Relaxed point defects in Cd11Si4O18F2 (P4mm)

Each is one defect in a periodic cell, named by the atoms that it adds and removes. Nearby atoms may have rearranged, and its site needn't be the most stable one. Unless it was free, the lattice is the bulk crystal's, which may come from another functional.

F in place of one Si atom (Cd22F5O36Si7, charge +1, atomic moments summing to 1.7 μB), loosely relaxed in r2SCAN:
70
Lattice="-6.9579 -6.9579 0 6.9579 -6.9579 0 0 -6.9579 9.5929" pbc="T T T"
Si 0.008 -10.443 0.052
Si 0.015 -3.493 0.061
O 4.809 -6.983 0.849
O 2.17 -6.953 0.862
O -0.035 -11.752 0.988
O 0.067 -9.139 0.987
F -3.856 -6.777 0.981
O 0.04 -4.805 0.987
O 0.005 -2.186 1.001
O -1.761 -6.993 1.281
O -5.213 -6.943 1.508
O 3.475 -10.466 1.791
O -3.465 -10.433 1.789
Cd -1.804 -12.212 2.196
Cd 1.819 -8.668 2.208
Cd 5.176 -8.705 2.192
Cd 1.796 -5.252 2.217
Cd -1.819 -5.076 2.247
Cd 1.729 -11.903 2.346
Cd -5.162 -8.955 2.314
Cd -1.787 -8.892 2.262
F -0.375 -13.925 3.025
F 0.418 -6.972 3.055
O -3.46 -12.608 3.767
O -1.306 -10.496 3.826
O 5.657 -10.413 3.81
O 3.513 -8.283 3.757
O 3.455 -12.576 3.9
O -5.613 -10.55 3.866
O 1.337 -10.314 3.886
O -3.487 -8.318 3.902
Cd -3.45 -10.491 4.606
Cd 3.517 -10.399 4.585
Si 3.495 -6.97 4.722
Si 3.468 -13.925 4.812
Si -0.004 -10.424 4.794
Si 0.004 -3.507 4.775
Cd 0.05 -13.925 5.103
Cd -0.058 -6.971 5.118
O -2.146 -13.927 5.709
O 2.165 -6.979 5.693
O 0.057 -16.107 5.759
O 2.165 -13.928 5.828
O 0.066 -11.746 5.768
O -0.087 -9.136 5.807
O -2.18 -6.963 5.818
O -0.067 -4.8 5.786
O -3.456 -10.674 6.801
O 3.48 -10.251 6.785
Cd -1.715 -15.69 7.141
Cd -5.219 -12.167 7.123
Cd 1.725 -8.73 7.136
Cd -1.691 -12.169 7.166
Cd 5.231 -12.153 7.248
Cd 1.776 -12.125 7.203
Cd 1.712 -15.685 7.253
Cd -1.756 -8.738 7.251
F -0.038 -13.937 7.573
F 0.052 -6.958 7.576
O -3.466 -14.609 8.24
O -3.459 -13.285 8.211
O 3.463 -15.242 8.542
O 3.491 -12.615 8.537
O 1.302 -17.475 8.611
O -1.301 -17.333 8.631
O -1.298 -10.497 8.644
O 1.311 -10.389 8.62
Cd -3.484 -10.459 9.254
Cd 3.483 -10.448 9.256
Si 3.483 -13.926 9.541

F in place of one Si atom (Cd22F5O36Si7, charge -1, atomic moments summing to 1.8 μB), loosely relaxed in r2SCAN:
70
Lattice="-6.9579 -6.9579 0 6.9579 -6.9579 0 0 -6.9579 9.5929" pbc="T T T"
Si 0.023 -10.428 0.019
Si -3.479 -6.963 0.007
Si -0.022 -3.47 0.027
Si 3.477 -6.95 0.157
O 0.092 -9.112 0.945
O -4.809 -6.977 0.912
O -2.15 -6.977 0.914
O -0.035 -11.733 0.968
O 0.034 -4.776 0.975
O -0.086 -2.154 0.953
O 4.794 -6.953 1.099
O 2.166 -6.95 1.108
O -3.478 -10.444 1.88
O 3.482 -10.405 1.894
Cd 1.677 -12.192 2.196
Cd -1.804 -12.09 2.237
Cd -5.295 -8.721 2.157
Cd -1.658 -8.725 2.152
Cd -1.682 -5.236 2.2
Cd 1.805 -5.127 2.242
Cd 1.812 -8.764 2.279
Cd 5.147 -8.763 2.281
F 0.077 -13.94 3.047
F -0.097 -6.987 3.049
O 3.473 -12.382 3.43
O -3.476 -8.495 3.438
O -3.477 -12.608 3.78
O -5.647 -10.416 3.81
O -1.309 -10.419 3.804
O 1.299 -10.415 3.822
O 5.66 -10.418 3.827
O 3.48 -8.303 3.827
Cd -3.476 -10.469 4.526
F -3.457 -7.463 4.483
Cd 3.479 -10.487 4.551
Si 3.48 -6.963 4.738
Si 0.009 -17.376 4.788
Si -0.008 -10.417 4.784
Cd 0.097 -13.894 5.22
Cd -0.096 -6.936 5.223
O -2.159 -13.9 5.703
O 2.159 -6.943 5.701
O 0.016 -16.078 5.792
O -0.013 -11.715 5.783
O -0.017 -9.121 5.788
O 0.014 -4.759 5.786
O 2.029 -13.862 6.233
O -2.023 -6.903 6.247
O -3.473 -10.447 6.682
O 3.477 -10.383 6.705
Cd 1.864 -15.743 7.238
Cd -1.772 -15.649 7.175
Cd -5.173 -12.169 7.182
Cd -1.79 -12.156 7.175
Cd 1.78 -8.703 7.168
Cd 1.826 -12.04 7.282
Cd 5.111 -12.026 7.268
Cd -1.848 -8.778 7.258
F -0.326 -13.893 7.702
F 0.336 -6.962 7.708
O 1.315 -17.433 8.607
O -1.296 -17.336 8.639
O -3.477 -15.205 8.576
O -3.478 -12.613 8.605
O -1.316 -10.473 8.617
O 1.294 -10.382 8.643
O 3.474 -15.246 8.802
O 3.474 -12.566 8.809
Cd 3.478 -10.36 9.349
Cd -3.481 -10.492 9.359

F in place of one Si atom (Cd22F5O36Si7, charge -3), loosely relaxed in r2SCAN:
70
Lattice="-6.9579 -6.9579 0 6.9579 -6.9579 0 0 -6.9579 9.5929" pbc="T T T"
O 0.209 -9.129 0.891
O 4.767 -7.089 0.91
O 2.161 -6.797 0.869
O -0.202 -4.757 0.899
O 0.168 -2.172 0.888
O -0.248 -11.672 1.026
O -5.309 -6.72 1.134
O -1.649 -7.151 1.31
F -3.501 -6.916 1.262
O -3.417 -10.467 1.812
O 3.415 -10.392 1.816
Cd -4.979 -8.725 2.034
Cd -1.977 -5.151 2.12
Cd -1.949 -12.276 2.244
Cd 5.326 -8.739 2.161
Cd 1.913 -8.606 2.165
Cd 1.609 -5.161 2.151
Cd 1.634 -11.907 2.296
Cd -1.631 -9.009 2.297
F -0.392 -13.859 3.099
F 0.461 -7.03 3.113
O -5.688 -10.45 3.601
O 5.645 -10.374 3.642
O -3.484 -8.269 3.734
O -3.65 -12.61 3.773
O 3.402 -12.587 3.767
O 1.287 -10.319 3.816
O 3.566 -8.228 3.766
O -1.329 -10.526 3.879
Cd -3.606 -10.441 4.416
Cd 3.539 -10.387 4.408
Si -0.004 -3.475 4.619
Si -3.499 -6.962 4.707
Si 0.005 -10.433 4.806
Si 3.464 -6.941 4.777
Cd -0.064 -14.002 5.264
Cd 0.09 -6.908 5.26
O 0.107 -16.129 5.616
O -0.097 -4.779 5.561
O 2.166 -14.007 5.713
O -2.173 -13.723 5.697
O -2.163 -6.9 5.661
O 0.064 -11.753 5.769
O -0.015 -9.128 5.795
O 2.205 -7.099 5.798
O 3.333 -10.809 6.485
O -3.346 -10.085 6.502
Cd -1.946 -11.791 6.852
Cd 1.985 -9.09 6.902
Cd 1.696 -16.015 7.141
Cd 5.253 -11.853 7.07
Cd 1.833 -12.357 7.207
Cd -1.848 -8.517 7.191
F 0.173 -14.074 7.711
F -0.168 -6.808 7.691
Cd -5.027 -13.351 8.535
O -3.005 -12.538 8.547
O -1.273 -10.192 8.538
O 1.308 -17.746 8.636
O -1.273 -17.155 8.58
O -3.845 -15.314 8.571
O 3.304 -15.242 8.604
O 3.669 -12.63 8.563
O 1.304 -10.678 8.58
Cd -1.832 -14.465 8.723
Cd -3.453 -10.514 9.222
Cd 3.512 -10.409 9.214
Si 3.476 -13.918 9.546
Si 0 -10.429 9.526
Si 0.001 -17.416 9.574

F in place of one Si atom (Cd22F5O36Si7, charge +2, atomic moments summing to 2.6 μB), loosely relaxed in r2SCAN:
70
Lattice="-6.9579 -6.9579 0 6.9579 -6.9579 0 0 -6.9579 9.5929" pbc="T T T"
Si -0.005 -10.424 0.045
Si 0.002 -3.511 0.057
O 2.157 -6.957 0.87
O 4.801 -6.973 0.854
O -0.037 -11.73 0.983
O 0.039 -9.114 0.994
F -3.871 -6.89 1.034
O 0.027 -4.831 0.996
O -0.013 -2.212 1.005
O -1.704 -6.976 1.148
O -5.243 -6.956 1.564
O 3.479 -10.471 1.786
O -3.466 -10.422 1.799
Cd -1.805 -12.206 2.203
Cd 1.819 -8.665 2.224
Cd 5.164 -8.695 2.199
Cd 1.804 -5.262 2.237
Cd 1.738 -11.897 2.333
Cd -5.186 -8.975 2.333
Cd -1.79 -8.855 2.263
Cd -1.808 -5.087 2.254
F -0.389 -13.922 3.017
F 0.365 -6.973 3.044
O -3.459 -12.607 3.789
O -1.302 -10.486 3.805
O 5.659 -10.409 3.799
O 3.507 -8.283 3.779
O 3.517 -12.579 3.865
O -5.608 -10.568 3.871
O 1.345 -10.31 3.871
O -3.436 -8.313 3.868
Cd -3.439 -10.482 4.615
Cd 3.519 -10.407 4.597
Si 3.494 -6.969 4.743
Si 0 -10.421 4.775
Si -3.455 -6.966 4.791
Si 0.002 -3.509 4.771
Cd 0.054 -13.924 5.084
Cd -0.047 -6.969 5.122
O 0.068 -16.104 5.747
O -2.148 -13.93 5.74
O 0.077 -11.746 5.745
O 2.171 -6.975 5.73
O 2.182 -13.922 5.779
O -0.089 -9.141 5.799
O -2.169 -6.967 5.824
O -0.083 -4.795 5.79
O -3.452 -10.7 6.812
O 3.467 -10.22 6.798
Cd -1.711 -15.711 7.102
Cd -1.678 -12.156 7.128
Cd -5.231 -12.135 7.1
Cd 1.709 -8.748 7.123
Cd 1.706 -15.647 7.25
Cd 1.774 -12.139 7.19
Cd 5.243 -12.181 7.271
Cd -1.746 -8.729 7.256
F -0.019 -13.927 7.562
F 0.062 -6.957 7.588
O -3.462 -14.588 8.299
O -3.458 -13.292 8.269
O 3.462 -15.237 8.542
O 3.48 -12.613 8.54
O 1.292 -17.444 8.612
O -1.316 -17.317 8.631
O -1.307 -10.519 8.642
O 1.303 -10.406 8.628
Cd -3.491 -10.454 9.247
Cd 3.472 -10.449 9.262
Si 3.475 -13.924 9.545

F in place of one Si atom (Cd22F5O36Si7, charge -2, atomic moments summing to 0.9 μB), relaxed in r2SCAN:
70
Lattice="-6.9579 -6.9579 0 6.9579 -6.9579 0 0 -6.9579 9.5929" pbc="T T T"
O 0.211 -9.131 0.887
O 4.768 -7.086 0.897
O 2.158 -6.814 0.865
O -0.161 -4.777 0.877
O 0.135 -2.17 0.884
O -0.239 -11.688 1.007
O -5.302 -6.747 1.147
O -1.651 -7.141 1.311
F -3.495 -6.938 1.262
O -3.427 -10.44 1.768
O 3.425 -10.42 1.781
Cd -5.017 -8.737 2.078
Cd -1.945 -5.142 2.135
Cd -1.946 -12.269 2.227
Cd 5.306 -8.73 2.17
Cd 1.913 -8.616 2.17
Cd 1.631 -5.174 2.157
Cd 1.638 -11.924 2.307
Cd -1.636 -9 2.306
F -0.391 -13.851 3.087
F 0.457 -7.035 3.102
O -5.682 -10.463 3.614
O 5.647 -10.376 3.647
O -3.624 -12.607 3.773
O 3.415 -12.584 3.784
O 1.296 -10.328 3.821
O -3.482 -8.276 3.759
O 3.556 -8.239 3.773
O -1.332 -10.529 3.872
Cd -3.6 -10.445 4.434
Cd 3.545 -10.397 4.426
Si -0.004 -3.476 4.629
Si -3.496 -6.962 4.725
Si 0.002 -10.434 4.799
Si 3.466 -6.944 4.776
Cd -0.056 -14.001 5.241
Cd 0.073 -6.899 5.237
O 0.111 -16.123 5.62
O -0.103 -4.776 5.579
O 2.166 -13.996 5.728
O -2.173 -13.75 5.71
O -2.166 -6.901 5.688
O 0.064 -11.752 5.769
O -0.029 -9.125 5.785
O 2.195 -7.078 5.791
O 3.343 -10.737 6.541
O -3.351 -10.146 6.548
Cd -1.94 -11.834 6.832
Cd 1.966 -9.037 6.869
Cd 1.697 -15.996 7.131
Cd 5.256 -11.868 7.082
Cd 1.83 -12.324 7.202
Cd -1.841 -8.549 7.187
F 0.186 -14.035 7.707
F -0.181 -6.837 7.694
O -3.803 -15.217 8.529
O -3.045 -12.617 8.533
O -1.293 -10.274 8.533
O 1.303 -17.766 8.624
O -1.278 -17.13 8.582
O 3.312 -15.241 8.588
Cd -5.135 -13.29 8.573
O 3.651 -12.617 8.564
O 1.315 -10.584 8.56
Cd -1.724 -14.503 8.75
Cd -3.464 -10.503 9.196
Cd 3.509 -10.395 9.181
Si 3.472 -13.917 9.541
Si 0 -10.43 9.528
Si 0 -17.417 9.575

F in place of one Si atom (Cd22F5O36Si7, charge -4, atomic moments summing to 0.9 μB), loosely relaxed in r2SCAN:
70
Lattice="-6.9579 -6.9579 0 6.9579 -6.9579 0 0 -6.9579 9.5929" pbc="T T T"
O 0.295 -9.018 0.726
O -0.306 -4.874 0.823
O 4.852 -7.099 0.869
O -5.883 -7.023 0.928
O 2.246 -6.782 0.914
F -4.162 -5.392 1.024
O -0.263 -11.514 1.141
O 0.369 -2.364 1.077
O -2.239 -7.299 1.438
Cd -4.309 -8.374 1.535
O -3.455 -10.539 1.778
O 3.77 -10.074 1.813
Cd 2.049 -8.683 2.102
Cd -2.116 -5.216 2.115
Cd 1.599 -5.086 2.056
Cd -2.041 -12.268 2.182
Cd 5.509 -8.751 2.202
Cd -1.288 -8.912 2.343
Cd 1.254 -12.354 2.538
F 0.385 -7.255 3.063
F -0.469 -13.755 3.231
O -5.695 -10.73 3.712
O 5.649 -10.552 3.746
O 1.299 -10.37 3.707
O -3.646 -8.264 3.728
O -3.572 -12.628 3.81
O 3.168 -12.622 3.818
O 3.605 -8.243 3.833
O -1.294 -10.44 3.876
Cd -3.609 -10.4 4.272
Cd 3.514 -10.408 4.361
Si 3.369 -13.964 4.73
Si 0.01 -3.631 4.697
Si -3.452 -13.909 4.815
Si 0.068 -10.422 4.767
Cd 0.125 -6.945 5.222
Cd -0.076 -14.122 5.394
O 0.156 -16.241 5.647
O -2.186 -6.914 5.58
O 0.106 -11.774 5.688
O -0.068 -4.876 5.726
O 2.15 -14.076 5.834
O -2.15 -13.768 5.765
O 0.098 -9.147 5.787
O 2.229 -7.089 5.825
O -3.253 -10.029 6.384
O 3.316 -10.771 6.493
Cd -1.901 -11.73 6.724
Cd 5.203 -11.912 7.049
Cd 2.047 -9.018 6.998
Cd 1.789 -16.137 7.123
Cd 1.817 -12.339 7.2
Cd -1.819 -8.505 7.179
F -0.183 -6.915 7.667
F 0.093 -13.947 7.763
O -3.014 -12.498 8.332
O 3.675 -12.687 8.528
O 1.336 -17.803 8.641
O -1.243 -17.247 8.562
O 3.315 -15.285 8.623
Cd -5.055 -13.246 8.562
O 1.339 -10.716 8.621
O -1.204 -10.121 8.57
O -3.829 -15.283 8.753
Cd -1.82 -14.261 8.899
Cd 3.584 -10.469 9.179
Cd -3.372 -10.556 9.292
Si 3.527 -13.957 9.548
Si 0.037 -17.394 9.559
Si 0.029 -10.475 9.568

O in place of one F atom (Cd22F3O37Si8, charge -1), relaxed in r2SCAN:
70
Lattice="-6.9579 -6.9579 0 6.9579 -6.9579 0 0 -6.9579 9.5929" pbc="T T T"
Si 0.003 -10.425 0.045
Si -3.466 -6.957 0.045
Si 3.468 -6.957 0.043
Si 0.002 -3.491 0.047
O 0.003 -11.748 0.95
O 0.003 -9.124 1.001
O -4.782 -6.956 0.96
O -2.158 -6.959 0.993
O 2.164 -6.957 0.995
O 4.789 -6.96 0.952
O 0.003 -4.798 0.995
O 0.001 -2.175 0.962
O -3.458 -10.456 1.911
O 3.483 -10.436 1.911
Cd -1.812 -8.772 2.214
Cd 1.813 -8.766 2.219
Cd -1.809 -5.149 2.215
Cd 1.814 -5.144 2.215
Cd -1.649 -12.265 2.33
Cd 1.645 -12.263 2.335
Cd -5.322 -8.59 2.345
Cd 5.307 -8.604 2.335
O -0.006 -13.912 3.012
F -0.002 -6.958 3.018
O -3.488 -12.613 3.83
O 3.479 -12.613 3.825
O -5.652 -10.431 3.826
O -1.301 -10.433 3.832
O 1.306 -10.426 3.832
O 5.656 -10.443 3.826
O -3.473 -8.261 3.825
O 3.478 -8.262 3.832
Cd -3.476 -10.438 4.465
Cd 3.482 -10.438 4.467
Si 0.002 -10.425 4.797
Si -3.471 -6.958 4.792
Si 3.47 -6.958 4.797
Si 0.002 -3.483 4.792
Cd -0.002 -13.91 5.104
Cd 0 -6.954 5.159
O -0.003 -16.106 5.806
O -2.195 -13.911 5.811
O 2.193 -13.917 5.805
O 0.005 -11.718 5.811
O -0.001 -9.119 5.801
O -2.166 -6.954 5.796
O 2.165 -6.96 5.801
O 0.007 -4.788 5.796
O -3.476 -10.435 6.655
O 3.483 -10.435 6.657
Cd -1.789 -15.702 7.187
Cd 1.788 -15.704 7.184
Cd -5.158 -12.117 7.213
Cd -1.786 -12.124 7.189
Cd 1.791 -12.129 7.189
Cd 5.164 -12.115 7.212
Cd -1.8 -8.754 7.21
Cd 1.798 -8.756 7.212
F -0.001 -13.911 7.563
F -0.004 -6.945 7.589
O -1.302 -17.373 8.628
O 1.307 -17.374 8.628
O -3.463 -15.219 8.629
O 3.461 -15.219 8.625
O -3.461 -12.609 8.63
O 3.463 -12.61 8.627
O -1.303 -10.452 8.63
O 1.307 -10.453 8.63
Cd -3.477 -10.434 9.375
Cd 3.48 -10.435 9.375

O in place of one Cd atom (Cd21F4O37Si8, charge +2), loosely relaxed in r2SCAN:
70
Lattice="-6.9579 -6.9579 0 6.9579 -6.9579 0 0 -6.9579 9.5929" pbc="T T T"
Si -0.024 -10.444 0.101
Si -3.475 -7.006 0.054
Si 3.483 -6.904 0.107
Si 0.021 -3.486 0.092
O -0.006 -11.759 1.032
O -0.012 -9.125 1.026
O -4.797 -6.978 0.984
O -2.164 -6.967 1
O 2.161 -6.934 1.029
O 4.796 -6.939 1.041
O 0.003 -4.799 1.03
O 0.003 -2.171 1.027
O -3.461 -10.507 1.16
O 3.474 -10.428 1.801
Cd 1.818 -12.121 2.2
Cd 1.804 -8.765 2.22
Cd 5.147 -8.769 2.222
Cd -1.82 -5.155 2.204
Cd -5.327 -8.58 2.347
Cd -1.611 -12.291 2.398
Cd -1.633 -8.576 2.357
Cd 1.612 -5.33 2.386
F 0.01 -13.922 3.045
F -0.009 -6.962 3.045
O -3.486 -12.557 3.81
O 3.475 -12.642 3.756
O -5.6 -10.426 3.783
O -1.366 -10.425 3.792
O 1.273 -10.441 3.781
O 5.678 -10.44 3.784
O -3.487 -8.318 3.775
O 3.474 -8.236 3.78
Cd 3.473 -10.443 4.431
Cd -3.483 -10.431 4.675
Si -3.482 -6.978 4.747
Si -6.933 -10.435 4.764
Si -0.025 -10.435 4.766
Si 3.476 -6.944 4.774
Cd 0 -13.918 5.225
Cd 0.009 -6.968 5.225
O -2.18 -6.967 5.748
O 0.012 -16.099 5.777
O -2.179 -13.918 5.776
O 2.184 -13.917 5.761
O -0.031 -11.737 5.767
O -0.008 -9.142 5.782
O 2.182 -6.967 5.788
O 0.033 -4.78 5.762
O 3.487 -10.471 6.57
O -3.482 -10.404 6.816
Cd -1.851 -15.783 7.187
Cd 1.838 -12.077 7.192
Cd 5.124 -12.088 7.173
Cd 1.863 -8.834 7.205
Cd -1.743 -8.693 7.249
Cd 1.739 -15.643 7.255
Cd -5.224 -12.186 7.262
Cd -1.74 -12.178 7.255
F 0.044 -13.89 7.605
F -0.054 -6.92 7.604
O -1.271 -17.418 8.622
O -3.461 -15.268 8.646
O 3.48 -15.115 8.636
O -3.479 -12.668 8.628
O 1.272 -10.456 8.629
O 1.276 -17.392 8.676
O 3.493 -12.552 8.682
O -1.29 -10.434 8.682
Cd -3.482 -10.428 9.234
O 3.526 -10.54 9.516

O in place of one Cd atom (Cd21F4O37Si8, charge +1, atomic moments summing to 2.7 μB), loosely relaxed in r2SCAN:
70
Lattice="-6.9579 -6.9579 0 6.9579 -6.9579 0 0 -6.9579 9.5929" pbc="T T T"
Si -0.004 -10.44 0.036
Si -3.479 -6.966 0.023
Si 3.478 -6.955 0.041
Si 0.006 -3.482 0.033
O -3.467 -10.456 0.245
O 0.004 -11.742 1.01
O 0.007 -9.139 1.012
O -4.784 -6.952 0.992
O -2.178 -6.953 0.999
O 2.173 -6.966 1.011
O 4.779 -6.964 1.018
O -0.008 -4.784 1.007
O -0.011 -2.18 1.008
O -3.487 -10.443 1.513
O 3.48 -10.439 1.911
Cd 1.811 -12.11 2.221
Cd 1.813 -8.771 2.23
Cd 5.145 -8.771 2.229
Cd -1.811 -5.151 2.222
Cd -1.633 -12.284 2.341
Cd -5.326 -8.59 2.321
Cd -1.636 -8.59 2.328
Cd 1.629 -5.327 2.335
F 0 -13.919 3.04
F -0.005 -6.96 3.041
O -3.482 -8.317 3.748
O 3.478 -12.656 3.755
O -3.483 -12.566 3.778
O -5.603 -10.433 3.761
O -1.354 -10.433 3.767
O 1.266 -10.437 3.766
O 5.693 -10.437 3.767
O 3.477 -8.229 3.776
Cd 3.48 -10.449 4.436
Cd -3.481 -10.434 4.615
Si -3.479 -6.995 4.744
Si -6.926 -10.437 4.755
Si -0.028 -10.437 4.757
Si 3.478 -6.934 4.767
Cd 0 -13.919 5.236
Cd 0.002 -6.961 5.237
O 2.182 -13.945 5.746
O -2.18 -6.99 5.742
O 0.019 -16.098 5.762
O -2.179 -13.904 5.767
O -0.021 -11.738 5.753
O -0.011 -9.14 5.764
O 2.18 -6.95 5.772
O 0.029 -4.779 5.752
O 3.484 -10.458 6.559
O -3.475 -10.433 6.73
Cd -1.859 -15.791 7.215
Cd 1.775 -15.686 7.241
Cd -5.19 -12.144 7.239
Cd -1.77 -12.141 7.232
Cd 1.847 -12.082 7.236
Cd 5.115 -12.084 7.236
Cd 1.872 -8.842 7.213
Cd -1.774 -8.727 7.237
F 0.047 -13.883 7.601
F -0.064 -6.907 7.603
O -1.255 -17.399 8.606
O -3.475 -15.178 8.596
O 3.48 -12.663 8.61
O 1.263 -10.442 8.612
O 1.331 -17.395 8.673
O 3.48 -15.247 8.676
O -3.478 -12.588 8.66
O -1.325 -10.438 8.665
Cd -3.474 -10.44 9.342

O in place of one Cd atom (Cd21F4O37Si8, charge -1, atomic moments summing to 0.9 μB), loosely relaxed in r2SCAN:
70
Lattice="-6.9579 -6.9579 0 6.9579 -6.9579 0 0 -6.9579 9.5929" pbc="T T T"
Si 3.469 -6.973 0.041
Si -3.489 -6.944 0.039
Si 0.034 -10.438 0.053
Si -0.039 -3.481 0.083
O 0.033 -11.752 0.995
O 0.032 -9.121 0.99
O -4.801 -6.956 0.99
O -2.174 -6.955 0.98
O 2.158 -6.958 0.992
O 4.786 -6.961 0.98
O -0.023 -4.797 1.027
O -0.022 -2.165 1.028
O -3.454 -10.439 1.979
O 3.47 -10.44 1.955
Cd -1.839 -12.059 2.138
Cd -5.064 -8.844 2.104
Cd -1.838 -8.815 2.139
Cd 1.892 -5.07 2.102
Cd 1.73 -12.192 2.29
Cd 1.729 -8.682 2.287
Cd 5.213 -8.672 2.285
Cd -1.747 -5.244 2.286
F -0.087 -13.825 3.043
F -0.095 -7.062 3.043
O -3.481 -12.635 3.84
O -5.666 -10.436 3.826
O -1.282 -10.434 3.841
O 5.664 -10.435 3.828
O 3.473 -8.259 3.849
O -3.483 -8.237 3.842
O 3.473 -12.613 3.855
O 1.297 -10.434 3.854
Cd 3.483 -10.434 4.275
Cd -3.473 -10.436 4.418
Si 0.005 -17.394 4.811
Si -3.484 -13.916 4.831
Si 3.473 -13.915 4.834
Si -0.004 -10.436 4.835
Cd -0.007 -13.916 5.192
Cd -0.007 -6.958 5.191
O 0.007 -16.087 5.819
O -2.179 -13.922 5.839
O 2.161 -13.912 5.834
O -0.014 -11.744 5.84
O -0.015 -9.13 5.844
O -2.179 -6.954 5.841
O 2.162 -6.963 5.83
O 0.006 -4.787 5.816
O 2.789 -10.438 6.53
O 4.153 -10.438 6.497
O -3.475 -10.437 6.615
Cd 1.839 -15.759 7.158
Cd -5.119 -12.075 7.155
Cd -1.846 -12.075 7.174
Cd -1.848 -8.801 7.175
Cd -1.648 -15.568 7.51
Cd 1.625 -12.268 7.519
Cd 5.309 -12.268 7.51
Cd 1.625 -8.608 7.52
F -0.014 -13.918 7.693
F -0.006 -6.95 7.69
O -1.241 -17.397 8.649
O -3.491 -15.157 8.604
O 3.466 -12.674 8.607
O 1.354 -17.397 8.652
O 3.466 -15.27 8.665
O -3.491 -12.564 8.662
O -1.365 -10.438 8.69
O 1.23 -10.438 8.674
Cd -3.491 -10.439 9.435

O in place of one Si atom (Cd22F4O37Si7, charge -2), loosely relaxed in r2SCAN:
70
Lattice="-6.9579 -6.9579 0 6.9579 -6.9579 0 0 -6.9579 9.5929" pbc="T T T"
Si -0.003 -10.441 0.024
Si 0 -3.477 0.023
Si 3.494 -6.957 0.227
O -4.81 -6.957 0.854
O -2.155 -6.958 0.886
O -0.072 -11.745 0.973
O 0.052 -9.132 0.968
O 0.054 -4.784 0.97
O -0.067 -2.17 0.967
O 2.171 -6.955 1.163
O 4.801 -6.954 1.184
O 3.493 -10.493 1.921
O -3.466 -10.375 1.923
Cd 1.69 -12.205 2.157
Cd -5.263 -8.671 2.155
Cd -1.695 -8.657 2.196
Cd -1.695 -5.256 2.194
Cd -1.805 -12.064 2.293
Cd 1.809 -8.807 2.263
Cd 5.158 -8.805 2.286
Cd 1.803 -5.11 2.273
F -0.096 -6.951 3.043
F 0.116 -13.919 3.052
O 3.446 -12.734 3.466
O -3.511 -8.131 3.471
O -3.486 -12.556 3.794
O 1.304 -10.508 3.783
O 5.653 -10.523 3.802
O -5.652 -10.358 3.788
O -1.307 -10.343 3.805
O 3.475 -8.312 3.787
O -3.695 -6.951 4.278
Cd 3.474 -10.598 4.475
Cd -3.485 -10.263 4.482
Si 3.485 -6.958 4.695
Si 0.007 -10.433 4.773
Si 0.006 -3.481 4.774
Cd 0.137 -13.918 5.247
Cd -0.085 -6.96 5.239
O -2.147 -13.916 5.639
O 2.175 -6.961 5.663
O -0.056 -16.107 5.761
O -0.053 -11.728 5.753
O 0.08 -9.149 5.767
O 0.08 -4.77 5.761
O -1.947 -6.96 6.242
O 1.938 -13.92 6.363
O -3.48 -10.44 6.642
O 3.479 -10.437 6.637
Cd -1.813 -15.692 7.111
Cd -5.136 -12.144 7.13
Cd -1.811 -12.136 7.107
Cd 1.824 -8.732 7.132
Cd 1.828 -15.73 7.333
Cd 1.831 -12.103 7.321
Cd 5.125 -12.126 7.279
Cd -1.832 -8.744 7.289
F -0.549 -13.913 7.798
F 0.519 -6.958 7.787
O -1.298 -17.368 8.613
O -3.465 -15.228 8.57
O -3.464 -12.61 8.566
O -1.297 -10.464 8.613
O 1.321 -10.395 8.646
O 1.321 -17.442 8.651
O 3.501 -15.268 8.901
O 3.5 -12.567 8.893
Cd -3.455 -10.514 9.371
Cd 3.501 -10.368 9.373
Si -3.472 -13.917 9.555

O in place of one Si atom (Cd22F4O37Si7, charge -1, atomic moments summing to 0.9 μB), loosely relaxed in r2SCAN:
70
Lattice="-6.9579 -6.9579 0 6.9579 -6.9579 0 0 -6.9579 9.5929" pbc="T T T"
Si -0.001 -10.439 0.012
Si -3.477 -6.958 0.008
Si -0.001 -3.477 0.012
Si 3.493 -6.958 0.187
O -4.801 -6.959 0.929
O -2.166 -6.958 0.946
O -0.065 -11.739 0.968
O 0.059 -9.125 0.951
O 0.059 -4.791 0.951
O -0.066 -2.177 0.968
O 2.172 -6.958 1.127
O 4.797 -6.957 1.151
O 3.48 -10.556 1.942
O -3.478 -10.317 1.941
Cd 1.694 -12.181 2.174
Cd -5.264 -8.694 2.174
Cd -1.687 -8.692 2.181
Cd -1.688 -5.222 2.181
Cd -1.797 -12.075 2.269
Cd 1.794 -8.793 2.253
Cd 5.161 -8.797 2.27
Cd 1.792 -5.124 2.256
F 0.158 -13.917 3.045
F -0.121 -6.953 3.032
O 3.48 -12.776 3.604
O -3.477 -8.095 3.602
O -3.488 -12.573 3.767
O 1.304 -10.519 3.788
O 5.647 -10.528 3.798
O -5.654 -10.351 3.789
O -1.311 -10.341 3.797
O 3.47 -8.3 3.766
O -3.513 -6.957 4.396
Cd 3.472 -10.516 4.487
Cd -3.486 -10.355 4.486
Si 3.479 -6.958 4.694
Si 0.001 -10.433 4.776
Si 0 -3.48 4.776
Cd 0.071 -13.915 5.236
Cd -0.044 -6.957 5.222
O -2.165 -13.916 5.652
O 2.178 -6.958 5.674
O -0.069 -16.105 5.763
O -0.07 -11.725 5.76
O 0.075 -9.143 5.765
O 0.074 -4.772 5.763
O -1.955 -6.958 6.174
O 1.946 -13.914 6.252
O -3.478 -10.445 6.642
O 3.479 -10.429 6.643
Cd -1.816 -15.681 7.146
Cd -1.815 -12.15 7.147
Cd -5.148 -12.153 7.161
Cd 5.114 -12.105 7.236
Cd -1.844 -8.77 7.237
Cd 1.811 -8.719 7.162
Cd 1.826 -15.729 7.28
Cd 1.823 -12.101 7.28
F -0.492 -13.916 7.773
F 0.449 -6.957 7.755
O -1.305 -17.372 8.612
O 1.321 -17.429 8.633
O -3.475 -15.224 8.613
O -3.476 -12.609 8.612
O -1.305 -10.459 8.612
O 1.32 -10.4 8.634
O 3.499 -15.26 8.844
O 3.499 -12.572 8.842
Cd -3.464 -10.487 9.376
Cd 3.494 -10.389 9.376
